Relaxed point defects in Ti3As4O16 (Fd-3)

Each is one defect in a periodic cell, named by the atoms that it adds and removes. Nearby atoms may have rearranged, and its site needn't be the most stable one. Unless it was free, the lattice is the bulk crystal's, which may come from another functional.

One O vacancy (As16O63Ti12), relaxed in HSE06:
91
Lattice="-7.2038 -7.2038 0 0 -14.4077 0 0 0 14.4077" pbc="T T T"
Ti -0.051 -7.198 0.013
As -3.884 -14.174 0.258
As -6.985 -11.026 0.288
O -5.466 -10.365 0.342
O -5.404 -14.824 0.379
O -3.3 -8.962 0.433
O -0.377 -9.048 0.435
O -6.53 -18.784 0.72
O -4.384 -6.457 0.763
O -3.168 -14.114 1.748
Ti -5.479 -19.818 1.797
O -3.039 -11.169 1.814
O -0.374 -3.902 1.849
O -0.552 -6.844 1.874
O -6.535 -20.91 2.831
O -4.533 -18.771 2.833
O -3.404 -16.299 3.23
O -5.15 -10.276 3.235
O -5.541 -14.692 3.289
As -3.657 -11.102 3.336
O -0.386 -1.786 3.262
As -7.065 -14.063 3.375
Ti -3.654 -14.539 3.597
Ti -6.854 -10.685 3.595
As -3.161 -3.533 3.744
As -0.296 -14.637 3.888
O -1.817 -14.002 3.972
O -3.967 -12.541 4.048
O -7.109 -12.537 4.056
O -2.699 -10.088 4.335
O -0.796 -7.862 4.42
O -3.875 -17.739 5.307
Ti -1.77 -8.993 5.44
O -6.779 -7.532 5.373
O -4.104 -14.732 5.476
O -6.676 -10.434 5.456
O -0.707 -10.024 6.465
O -2.89 -8.033 6.478
O -3.905 -5.502 6.72
O -6.882 -19.766 6.771
O -1.675 -4.091 6.758
O -1.869 -13.976 6.872
As -3.371 -14.679 6.958
As -0.203 -3.369 6.956
Ti -3.572 -3.62 7.086
Ti -0.025 -14.404 7.236
As -6.925 -18.254 7.448
O -5.412 -17.591 7.494
As -3.86 -6.981 7.457
O -3.235 -16.191 7.619
O -5.377 -7.639 7.565
O -0.337 -1.872 7.647
O -6.399 -11.567 7.938
O -4.356 -13.702 7.996
Ti -5.382 -12.62 9.013
O -0.403 -11.127 8.954
O -3.166 -6.876 8.956
O -3.09 -3.957 9.013
O -0.472 -14.084 9.085
O -4.322 -11.572 10.034
O -6.453 -13.621 10.074
O -5.31 -17.577 10.438
O -3.266 -9.052 10.355
O -0.298 -8.933 10.365
O -5.468 -7.649 10.472
As -3.794 -3.852 10.499
As -6.969 -21.363 10.587
Ti -7.155 -17.991 10.802
Ti -3.613 -7.195 10.812
As -3.333 -10.56 11.029
O -1.824 -11.229 11.126
As -0.243 -7.431 11.062
O -1.756 -6.766 11.148
O -3.927 -5.346 11.218
O -6.858 -19.853 11.259
O -2.811 -2.859 11.539
O -0.757 -15.15 11.606
O -4.054 -10.488 12.527
O -6.741 -17.632 12.649
Ti -1.826 -16.207 12.62
O -6.772 -14.708 12.576
O -4.074 -7.539 12.657
O -2.922 -15.176 13.629
O -0.807 -2.817 13.739
O -3.965 -12.663 13.985
O -6.935 -12.532 14.015
O -1.777 -11.207 13.971
As -0.263 -10.546 14.137
O -1.889 -6.773 14.062
As -3.402 -7.447 14.171
Ti -3.606 -10.806 14.358
